Relaxed crystal structures

Zn2SiO4 (Pnma), relaxed in r2SCANh:
{"group": "Pnma", "cell": {"a": 10.268, "b": 6.647, "c": 5.057}, "sites": [["Zn", "8d", 0.1561, 0.0005, 0.1764], ["Si", "4c", 0.4077, 0.25, 0.1776], ["O", "4c", 0.0603, 0.25, 0.2381], ["O", "4c", 0.3874, 0.25, 0.858], ["O", "8d", 0.1632, 0.5503, 0.7963]]}

Zn15SnSi8O32 (P1), relaxed in r2SCANh:
{"group": "P1", "cell": {"a": 8.466, "b": 11.444, "c": 8.444, "alpha": 104.19, "beta": 73.84, "gamma": 74.01}, "sites": [["Sn", "1a", 0.4671, 0.8744, 0.5348], ["Zn", "1a", 0.0134, 0.1518, 0.9833], ["Zn", "1a", 0.8389, 0.6488, 0.1599], ["Zn", "1a", 0.6674, 0.3457, 0.3322], ["Zn", "1a", 0.9185, 0.3443, 0.5823], ["Zn", "1a", 0.5805, 0.6545, 0.918], ["Zn", "1a", 0.7557, 0.1611, 0.7421], ["Zn", "1a", 0.7435, 0.8337, 0.7732], ["Zn", "1a", 0.9901, 0.8484, 0.0104], ["Zn", "1a", 0.5131, 0.1541, 0.4906], ["Zn", "1a", 0.3291, 0.655, 0.6651], ["Zn", "1a", 0.1702, 0.3429, 0.8343], ["Zn", "1a", 0.411, 0.359, 0.095], ["Zn", "1a", 0.0801, 0.657, 0.4165], ["Zn", "1a", 0.2598, 0.1606, 0.2478], ["Zn", "1a", 0.2377, 0.841, 0.2431], ["Si", "1a", 0.7382, 0.5916, 0.5105], ["Si", "1a", 0.7629, 0.4073, 0.986], ["Si", "1a", 0.5844, 0.9067, 0.1645], ["Si", "1a", 0.9183, 0.0955, 0.3318], ["Si", "1a", 0.2355, 0.5945, 0.0089], ["Si", "1a", 0.2615, 0.4074, 0.4908], ["Si", "1a", 0.0654, 0.9055, 0.6633], ["Si", "1a", 0.4214, 0.1064, 0.8579], ["O", "1a", 0.5444, 0.9558, 0.7704], ["O", "1a", 0.9581, 0.0581, 0.7849], ["O", "1a", 0.7318, 0.5593, 0.0179], ["O", "1a", 0.7714, 0.4393, 0.4758], ["O", "1a", 0.385, 0.6175, 0.8628], ["O", "1a", 0.1143, 0.3833, 0.6378], ["O", "1a", 0.7545, 0.892, 1.0033], ["O", "1a", 0.7508, 0.1133, 0.5018], ["O", "1a", 0.4631, 0.8362, 0.0897], ["O", "1a", 0.0397, 0.1646, 0.4079], ["O", "1a", 0.7423, 0.6571, 0.7031], ["O", "1a", 0.7559, 0.34, 0.7954], ["O", "1a", 0.9564, 0.3331, 0.9868], ["O", "1a", 0.5432, 0.6665, 0.5089], ["O", "1a", 0.8438, 0.1676, 0.2089], ["O", "1a", 0.6655, 0.8272, 0.2781], ["O", "1a", 0.0352, 0.9444, 0.2074], ["O", "1a", 0.4633, 0.057, 0.2911], ["O", "1a", 0.2258, 0.5603, 0.5243], ["O", "1a", 0.2685, 0.4429, 0.9769], ["O", "1a", 0.8869, 0.6128, 0.3617], ["O", "1a", 0.6116, 0.3933, 0.1409], ["O", "1a", 0.221, 0.8814, 0.4818], ["O", "1a", 0.2411, 0.1296, 0.0169], ["O", "1a", 0.9454, 0.8311, 0.5976], ["O", "1a", 0.5377, 0.1839, 0.9257], ["O", "1a", 0.2394, 0.6617, 0.2008], ["O", "1a", 0.255, 0.341, 0.3002], ["O", "1a", 0.4564, 0.3348, 0.4911], ["O", "1a", 0.0437, 0.6666, 0.0035], ["O", "1a", 0.3554, 0.1665, 0.7192], ["O", "1a", 0.153, 0.8352, 0.7823]]}

Zn16Si7CO32 (Cm), relaxed in r2SCANh:
{"group": "Cm", "cell": {"a": 10.035, "b": 13.294, "c": 11.316, "beta": 116.07}, "sites": [["Zn", "4b", 0, 0.1202, 0], ["Zn", "4b", 0.0166, 0.3769, 0.9987], ["Zn", "4b", 0.1733, 0.1256, 0.689], ["Zn", "4b", 0.1768, 0.3778, 0.706], ["Zn", "4b", 0.3269, 0.3739, 0.5024], ["Zn", "4b", 0.3319, 0.1254, 0.5038], ["Zn", "4b", 0.347, 0.3782, 0.1863], ["Zn", "4b", 0.351, 0.1241, 0.1885], ["Si", "2a", 0.0475, 0, 0.4385], ["Si", "2a", 0.231, 0, 0.9377], ["Si", "2a", 0.5498, 0, 0.4437], ["Si", "4b", 0.1306, 0.2485, 0.2521], ["Si", "4b", 0.4549, 0.2523, 0.7566], ["C", "2a", 0.7301, 0, 0.9436], ["O", "2a", 0.081, 0, 0.9592], ["O", "2a", 0.1935, 0, 0.7833], ["O", "2a", 0.2195, 0, 0.4615], ["O", "2a", 0.4267, 0, 0.2907], ["O", "2a", 0.599, 0, 0.9598], ["O", "2a", 0.6992, 0, 0.8105], ["O", "2a", 0.7176, 0, 0.4567], ["O", "2a", 0.9314, 0, 0.284], ["O", "4b", 0.0216, 0.1003, 0.508], ["O", "4b", 0.0301, 0.4009, 0.5192], ["O", "4b", 0.1067, 0.2487, 0.7383], ["O", "4b", 0.1548, 0.1487, 0.1805], ["O", "4b", 0.1562, 0.3497, 0.1838], ["O", "4b", 0.2484, 0.2486, 0.4066], ["O", "4b", 0.3093, 0.413, 0.0019], ["O", "4b", 0.3285, 0.099, 0.0085], ["O", "4b", 0.3593, 0.3521, 0.6863], ["O", "4b", 0.3625, 0.1516, 0.686], ["O", "4b", 0.4583, 0.2522, 0.2287], ["O", "4b", 0.4881, 0.2526, 0.9103]]}

HgZn15Si8O32 (P1), relaxed in r2SCANh:
{"group": "P1", "cell": {"a": 8.417, "b": 11.472, "c": 8.402, "alpha": 105.08, "beta": 74.33, "gamma": 74.37}, "sites": [["Hg", "1a", 0.4755, 0.861, 0.5249], ["Zn", "1a", 0.0088, 0.1547, 0.9893], ["Zn", "1a", 0.8357, 0.6532, 0.1641], ["Zn", "1a", 0.6675, 0.346, 0.3353], ["Zn", "1a", 0.9214, 0.3396, 0.5835], ["Zn", "1a", 0.5823, 0.6543, 0.9183], ["Zn", "1a", 0.7569, 0.1586, 0.7423], ["Zn", "1a", 0.7424, 0.8358, 0.7622], ["Zn", "1a", 0.9884, 0.8446, 0.0085], ["Zn", "1a", 0.5128, 0.1564, 0.489], ["Zn", "1a", 0.3297, 0.6531, 0.6659], ["Zn", "1a", 0.1687, 0.3432, 0.8353], ["Zn", "1a", 0.4132, 0.353, 0.0919], ["Zn", "1a", 0.0792, 0.6553, 0.4165], ["Zn", "1a", 0.2608, 0.1572, 0.2437], ["Zn", "1a", 0.2376, 0.8428, 0.2491], ["Si", "1a", 0.7389, 0.5863, 0.508], ["Si", "1a", 0.7622, 0.4071, 0.989], ["Si", "1a", 0.5881, 0.9085, 0.164], ["Si", "1a", 0.9182, 0.0927, 0.3317], ["Si", "1a", 0.2364, 0.5936, 0.0105], ["Si", "1a", 0.2602, 0.4068, 0.491], ["Si", "1a", 0.0696, 0.9075, 0.6674], ["Si", "1a", 0.4173, 0.1019, 0.8456], ["O", "1a", 0.5421, 0.9505, 0.7417], ["O", "1a", 0.9554, 0.059, 0.7913], ["O", "1a", 0.7291, 0.5592, 0.0218], ["O", "1a", 0.7844, 0.4329, 0.4727], ["O", "1a", 0.3859, 0.6157, 0.8643], ["O", "1a", 0.1148, 0.3826, 0.6387], ["O", "1a", 0.7528, 0.8927, 0.9946], ["O", "1a", 0.7499, 0.1126, 0.5023], ["O", "1a", 0.4648, 0.8348, 0.0952], ["O", "1a", 0.0434, 0.1604, 0.4069], ["O", "1a", 0.7376, 0.6602, 0.7031], ["O", "1a", 0.7566, 0.3373, 0.7962], ["O", "1a", 0.9562, 0.3347, 0.9915], ["O", "1a", 0.5454, 0.6446, 0.4975], ["O", "1a", 0.8416, 0.1655, 0.2108], ["O", "1a", 0.6813, 0.8371, 0.2764], ["O", "1a", 0.0353, 0.9414, 0.2077], ["O", "1a", 0.4654, 0.0592, 0.2876], ["O", "1a", 0.2196, 0.5599, 0.5263], ["O", "1a", 0.2711, 0.4416, 0.9781], ["O", "1a", 0.885, 0.612, 0.3619], ["O", "1a", 0.6127, 0.3893, 0.1405], ["O", "1a", 0.2249, 0.8935, 0.4913], ["O", "1a", 0.2439, 0.1207, 0.0087], ["O", "1a", 0.9507, 0.8335, 0.593], ["O", "1a", 0.5367, 0.1759, 0.918], ["O", "1a", 0.2385, 0.6639, 0.2049], ["O", "1a", 0.2563, 0.3371, 0.2977], ["O", "1a", 0.4553, 0.3376, 0.4944], ["O", "1a", 0.0449, 0.6633, 0.0018], ["O", "1a", 0.348, 0.1634, 0.7111], ["O", "1a", 0.1558, 0.8348, 0.7841]]}

PbZn15Si8O32 (P1), relaxed in r2SCANh:
{"group": "P1", "cell": {"a": 8.452, "b": 11.476, "c": 8.434, "alpha": 104.81, "beta": 74.22, "gamma": 74.47}, "sites": [["Pb", "1a", 0.4753, 0.8574, 0.523], ["Zn", "1a", 0.0065, 0.1543, 0.9889], ["Zn", "1a", 0.8402, 0.6514, 0.1584], ["Zn", "1a", 0.6679, 0.3465, 0.3341], ["Zn", "1a", 0.9251, 0.3365, 0.5826], ["Zn", "1a", 0.5818, 0.654, 0.9187], ["Zn", "1a", 0.7537, 0.1603, 0.7429], ["Zn", "1a", 0.7388, 0.8337, 0.7645], ["Zn", "1a", 0.9895, 0.8461, 0.0028], ["Zn", "1a", 0.5144, 0.1569, 0.4889], ["Zn", "1a", 0.3256, 0.6509, 0.6668], ["Zn", "1a", 0.1719, 0.3402, 0.8345], ["Zn", "1a", 0.411, 0.3579, 0.0954], ["Zn", "1a", 0.0757, 0.6555, 0.4165], ["Zn", "1a", 0.2616, 0.157, 0.2449], ["Zn", "1a", 0.2349, 0.8446, 0.2447], ["Si", "1a", 0.74, 0.5818, 0.5068], ["Si", "1a", 0.7634, 0.4068, 0.987], ["Si", "1a", 0.5924, 0.9083, 0.1596], ["Si", "1a", 0.9182, 0.0929, 0.3299], ["Si", "1a", 0.2347, 0.595, 0.0105], ["Si", "1a", 0.2612, 0.4058, 0.4907], ["Si", "1a", 0.0596, 0.9092, 0.6638], ["Si", "1a", 0.4163, 0.1058, 0.854], ["O", "1a", 0.536, 0.9553, 0.766], ["O", "1a", 0.9465, 0.0585, 0.7959], ["O", "1a", 0.7312, 0.5587, 0.0194], ["O", "1a", 0.7901, 0.4285, 0.4699], ["O", "1a", 0.3844, 0.6177, 0.8657], ["O", "1a", 0.1184, 0.3792, 0.6374], ["O", "1a", 0.7543, 0.8954, 0.9917], ["O", "1a", 0.7516, 0.1113, 0.5008], ["O", "1a", 0.4676, 0.8339, 0.0956], ["O", "1a", 0.0438, 0.1594, 0.4046], ["O", "1a", 0.7358, 0.6576, 0.7012], ["O", "1a", 0.757, 0.3379, 0.7953], ["O", "1a", 0.9567, 0.3336, 0.988], ["O", "1a", 0.5458, 0.6364, 0.4969], ["O", "1a", 0.8399, 0.1671, 0.2115], ["O", "1a", 0.6902, 0.8349, 0.2668], ["O", "1a", 0.0351, 0.9431, 0.201], ["O", "1a", 0.4673, 0.0574, 0.2878], ["O", "1a", 0.2172, 0.5591, 0.5258], ["O", "1a", 0.2678, 0.4435, 0.9794], ["O", "1a", 0.8803, 0.6128, 0.3621], ["O", "1a", 0.6136, 0.3908, 0.14], ["O", "1a", 0.2026, 0.9042, 0.4886], ["O", "1a", 0.2381, 0.1294, 0.0144], ["O", "1a", 0.9437, 0.8307, 0.594], ["O", "1a", 0.5327, 0.1842, 0.9211], ["O", "1a", 0.2344, 0.6653, 0.2049], ["O", "1a", 0.2582, 0.3368, 0.2983], ["O", "1a", 0.4561, 0.3381, 0.494], ["O", "1a", 0.0463, 0.6645, -0.0024], ["O", "1a", 0.3523, 0.1604, 0.7108], ["O", "1a", 0.1564, 0.8343, 0.7738]]}

Zn16GeSi7O32 (Cm), relaxed in r2SCANh:
{"group": "Cm", "cell": {"a": 10.137, "b": 13.307, "c": 11.469, "beta": 116.05}, "sites": [["Zn", "4b", 0, 0.1242, 0], ["Zn", "4b", 0.0047, 0.3731, 0.0068], ["Zn", "4b", 0.0154, 0.1271, 0.6874], ["Zn", "4b", 0.0221, 0.3735, 0.6878], ["Zn", "4b", 0.1747, 0.1255, 0.4986], ["Zn", "4b", 0.1756, 0.3749, 0.5], ["Zn", "4b", 0.3437, 0.1252, 0.1889], ["Zn", "4b", 0.3449, 0.375, 0.1888], ["Ge", "2a", 0.3025, 0, 0.7558], ["Si", "2a", 0.1249, 0, 0.252], ["Si", "2a", 0.6264, 0, 0.2544], ["Si", "2a", 0.8006, 0, 0.7521], ["Si", "4b", 0.2187, 0.2494, 0.9377], ["Si", "4b", 0.3945, 0.2502, 0.436], ["O", "2a", 0.1212, 0, 0.7343], ["O", "2a", 0.1573, 0, 0.4038], ["O", "2a", 0.2748, 0, 0.2326], ["O", "2a", 0.4292, 0, 0.9179], ["O", "2a", 0.6312, 0, 0.7327], ["O", "2a", 0.6621, 0, 0.4069], ["O", "2a", 0.7743, 0, 0.2316], ["O", "2a", 0.9192, 0, 0.904], ["O", "4b", 0.0306, 0.0996, 0.1808], ["O", "4b", 0.032, 0.3998, 0.1855], ["O", "4b", 0.101, 0.2496, 0.7856], ["O", "4b", 0.1942, 0.1498, 0.0085], ["O", "4b", 0.1954, 0.349, 0.0091], ["O", "4b", 0.2445, 0.2504, 0.4552], ["O", "4b", 0.323, 0.3998, 0.6811], ["O", "4b", 0.3268, 0.1063, 0.6782], ["O", "4b", 0.3614, 0.2503, 0.2841], ["O", "4b", 0.3884, 0.25, 0.9583], ["O", "4b", 0.4893, 0.1506, 0.5067], ["O", "4b", 0.489, 0.3497, 0.5076]]}

CdZn15Si8O32 (P1), relaxed in r2SCANh:
{"group": "P1", "cell": {"a": 8.4, "b": 11.461, "c": 8.396, "alpha": 105.24, "beta": 74.36, "gamma": 74.5}, "sites": [["Cd", "1a", 0.4826, 0.8503, 0.5165], ["Zn", "1a", 0.0081, 0.1549, 0.989], ["Zn", "1a", 0.8367, 0.6539, 0.1623], ["Zn", "1a", 0.6671, 0.3452, 0.3342], ["Zn", "1a", 0.9204, 0.3398, 0.5832], ["Zn", "1a", 0.5833, 0.6547, 0.9171], ["Zn", "1a", 0.7568, 0.1578, 0.7413], ["Zn", "1a", 0.7401, 0.8388, 0.7614], ["Zn", "1a", 0.9901, 0.8446, 0.0059], ["Zn", "1a", 0.5118, 0.1564, 0.4887], ["Zn", "1a", 0.3293, 0.6525, 0.6665], ["Zn", "1a", 0.1687, 0.3421, 0.8341], ["Zn", "1a", 0.4132, 0.3507, 0.0895], ["Zn", "1a", 0.0798, 0.6555, 0.4161], ["Zn", "1a", 0.2607, 0.1563, 0.2421], ["Zn", "1a", 0.237, 0.8442, 0.2515], ["Si", "1a", 0.7399, 0.5866, 0.5081], ["Si", "1a", 0.7614, 0.4072, 0.9888], ["Si", "1a", 0.5876, 0.9082, 0.1633], ["Si", "1a", 0.9175, 0.0924, 0.3311], ["Si", "1a", 0.2374, 0.5934, 0.0101], ["Si", "1a", 0.2599, 0.4066, 0.4903], ["Si", "1a", 0.0721, 0.9082, 0.6655], ["Si", "1a", 0.4167, 0.0988, 0.8421], ["O", "1a", 0.5375, 0.9472, 0.7362], ["O", "1a", 0.9552, 0.0593, 0.7908], ["O", "1a", 0.7283, 0.5594, 0.022], ["O", "1a", 0.7833, 0.4333, 0.4722], ["O", "1a", 0.3874, 0.6145, 0.8629], ["O", "1a", 0.114, 0.3831, 0.6386], ["O", "1a", 0.7534, 0.8916, 0.994], ["O", "1a", 0.7491, 0.1121, 0.5016], ["O", "1a", 0.4635, 0.8353, 0.0932], ["O", "1a", 0.0426, 0.1606, 0.4064], ["O", "1a", 0.7406, 0.6604, 0.7025], ["O", "1a", 0.7556, 0.3371, 0.7957], ["O", "1a", 0.9554, 0.3351, 0.9917], ["O", "1a", 0.5454, 0.6477, 0.5004], ["O", "1a", 0.8407, 0.1649, 0.21], ["O", "1a", 0.676, 0.8368, 0.2782], ["O", "1a", 0.035, 0.941, 0.2074], ["O", "1a", 0.4653, 0.0592, 0.2863], ["O", "1a", 0.2203, 0.5597, 0.5253], ["O", "1a", 0.2709, 0.4413, 0.9776], ["O", "1a", 0.8848, 0.6127, 0.361], ["O", "1a", 0.6116, 0.389, 0.1401], ["O", "1a", 0.2293, 0.8951, 0.4924], ["O", "1a", 0.2433, 0.1196, 0.0074], ["O", "1a", 0.952, 0.834, 0.5923], ["O", "1a", 0.5365, 0.1731, 0.915], ["O", "1a", 0.2395, 0.6642, 0.2046], ["O", "1a", 0.2558, 0.3366, 0.2968], ["O", "1a", 0.4549, 0.3376, 0.4944], ["O", "1a", 0.046, 0.6636, 0.0008], ["O", "1a", 0.3463, 0.1617, 0.709], ["O", "1a", 0.1586, 0.8355, 0.7825]]}

SrZn15Si8O32 (P1), relaxed in r2SCANh:
{"group": "P1", "cell": {"a": 8.45, "b": 11.458, "c": 8.437, "alpha": 104.87, "beta": 74.07, "gamma": 74.5}, "sites": [["Sr", "1a", 0.4669, 0.8631, 0.5288], ["Zn", "1a", 0.005, 0.1544, 0.9899], ["Zn", "1a", 0.8379, 0.6543, 0.1608], ["Zn", "1a", 0.6671, 0.3476, 0.3344], ["Zn", "1a", 0.9235, 0.3378, 0.5827], ["Zn", "1a", 0.5819, 0.6536, 0.9188], ["Zn", "1a", 0.7533, 0.1611, 0.7427], ["Zn", "1a", 0.7369, 0.8341, 0.7667], ["Zn", "1a", 0.9918, 0.8462, -0.0005], ["Zn", "1a", 0.5146, 0.1577, 0.4886], ["Zn", "1a", 0.3272, 0.6499, 0.6658], ["Zn", "1a", 0.1724, 0.338, 0.8333], ["Zn", "1a", 0.4099, 0.3585, 0.0953], ["Zn", "1a", 0.0749, 0.6553, 0.4169], ["Zn", "1a", 0.261, 0.1568, 0.2457], ["Zn", "1a", 0.2343, 0.8447, 0.2442], ["Si", "1a", 0.7385, 0.5829, 0.5073], ["Si", "1a", 0.7627, 0.4075, 0.9875], ["Si", "1a", 0.5931, 0.908, 0.1606], ["Si", "1a", 0.9176, 0.0928, 0.3297], ["Si", "1a", 0.2339, 0.5948, 0.01], ["Si", "1a", 0.2605, 0.406, 0.4914], ["Si", "1a", 0.0587, 0.9101, 0.6624], ["Si", "1a", 0.4161, 0.1044, 0.8545], ["O", "1a", 0.5333, 0.9537, 0.7669], ["O", "1a", 0.9446, 0.0593, 0.7968], ["O", "1a", 0.7308, 0.5595, 0.0206], ["O", "1a", 0.7895, 0.429, 0.4693], ["O", "1a", 0.3843, 0.6175, 0.8655], ["O", "1a", 0.1182, 0.3782, 0.6375], ["O", "1a", 0.7549, 0.8961, 0.9926], ["O", "1a", 0.7511, 0.1106, 0.5009], ["O", "1a", 0.4679, 0.8341, 0.0953], ["O", "1a", 0.0423, 0.1599, 0.405], ["O", "1a", 0.7371, 0.6569, 0.7016], ["O", "1a", 0.7556, 0.3391, 0.7959], ["O", "1a", 0.956, 0.3332, 0.9876], ["O", "1a", 0.545, 0.6395, 0.4996], ["O", "1a", 0.838, 0.1672, 0.2124], ["O", "1a", 0.686, 0.8363, 0.2704], ["O", "1a", 0.0356, 0.9432, 0.1993], ["O", "1a", 0.4656, 0.0574, 0.2899], ["O", "1a", 0.216, 0.5596, 0.5271], ["O", "1a", 0.2672, 0.4428, 0.978], ["O", "1a", 0.8798, 0.6135, 0.3624], ["O", "1a", 0.6125, 0.3911, 0.1403], ["O", "1a", 0.2005, 0.9064, 0.4879], ["O", "1a", 0.2366, 0.1302, 0.0157], ["O", "1a", 0.9429, 0.8305, 0.5959], ["O", "1a", 0.5315, 0.1844, 0.9197], ["O", "1a", 0.2338, 0.6647, 0.2047], ["O", "1a", 0.2583, 0.3368, 0.2987], ["O", "1a", 0.4553, 0.3389, 0.4954], ["O", "1a", 0.0458, 0.6652, -0.0027], ["O", "1a", 0.3524, 0.155, 0.7079], ["O", "1a", 0.1613, 0.8364, 0.7702]]}

CaZn15Si8O32 (P1), relaxed in r2SCANh:
{"group": "P1", "cell": {"a": 8.417, "b": 11.454, "c": 8.413, "alpha": 105.09, "beta": 74.07, "gamma": 74.54}, "sites": [["Ca", "1a", 0.4723, 0.8552, 0.527], ["Zn", "1a", 0.007, 0.1544, 0.9894], ["Zn", "1a", 0.8354, 0.6558, 0.1638], ["Zn", "1a", 0.6671, 0.3459, 0.3346], ["Zn", "1a", 0.921, 0.3395, 0.5836], ["Zn", "1a", 0.5832, 0.6539, 0.9179], ["Zn", "1a", 0.7553, 0.1595, 0.7423], ["Zn", "1a", 0.738, 0.8372, 0.766], ["Zn", "1a", 0.9933, 0.8453, 0.0015], ["Zn", "1a", 0.5129, 0.1564, 0.4887], ["Zn", "1a", 0.3299, 0.6506, 0.666], ["Zn", "1a", 0.1706, 0.3395, 0.834], ["Zn", "1a", 0.4111, 0.3545, 0.0926], ["Zn", "1a", 0.0786, 0.655, 0.4171], ["Zn", "1a", 0.2607, 0.1566, 0.2443], ["Zn", "1a", 0.2363, 0.8445, 0.2483], ["Si", "1a", 0.7403, 0.5851, 0.5083], ["Si", "1a", 0.7615, 0.4077, 0.9894], ["Si", "1a", 0.5886, 0.9076, 0.1636], ["Si", "1a", 0.9173, 0.0924, 0.3309], ["Si", "1a", 0.2357, 0.5939, 0.0106], ["Si", "1a", 0.26, 0.4064, 0.4919], ["Si", "1a", 0.0672, 0.9092, 0.6632], ["Si", "1a", 0.4172, 0.1004, 0.8479], ["O", "1a", 0.536, 0.949, 0.7486], ["O", "1a", 0.9504, 0.0594, 0.7935], ["O", "1a", 0.7291, 0.5598, 0.0226], ["O", "1a", 0.7854, 0.4315, 0.4712], ["O", "1a", 0.3865, 0.6153, 0.8638], ["O", "1a", 0.1151, 0.3811, 0.6395], ["O", "1a", 0.7552, 0.892, 0.9955], ["O", "1a", 0.7495, 0.111, 0.5019], ["O", "1a", 0.4647, 0.8354, 0.0914], ["O", "1a", 0.0417, 0.1605, 0.4066], ["O", "1a", 0.7417, 0.6579, 0.7024], ["O", "1a", 0.7548, 0.3384, 0.7969], ["O", "1a", 0.9552, 0.3341, 0.9907], ["O", "1a", 0.5461, 0.6472, 0.5027], ["O", "1a", 0.8394, 0.1655, 0.2114], ["O", "1a", 0.671, 0.8362, 0.2803], ["O", "1a", 0.0353, 0.9416, 0.2042], ["O", "1a", 0.4651, 0.0587, 0.2879], ["O", "1a", 0.2191, 0.5597, 0.5271], ["O", "1a", 0.2689, 0.4418, 0.9779], ["O", "1a", 0.8842, 0.6126, 0.3614], ["O", "1a", 0.6109, 0.3905, 0.1417], ["O", "1a", 0.2189, 0.9001, 0.4899], ["O", "1a", 0.2403, 0.1238, 0.0118], ["O", "1a", 0.9488, 0.8319, 0.5953], ["O", "1a", 0.534, 0.1782, 0.9176], ["O", "1a", 0.238, 0.6641, 0.2048], ["O", "1a", 0.2563, 0.337, 0.2987], ["O", "1a", 0.4549, 0.3378, 0.4956], ["O", "1a", 0.0454, 0.6652, 0.0011], ["O", "1a", 0.3489, 0.1572, 0.7084], ["O", "1a", 0.1635, 0.8368, 0.7757]]}
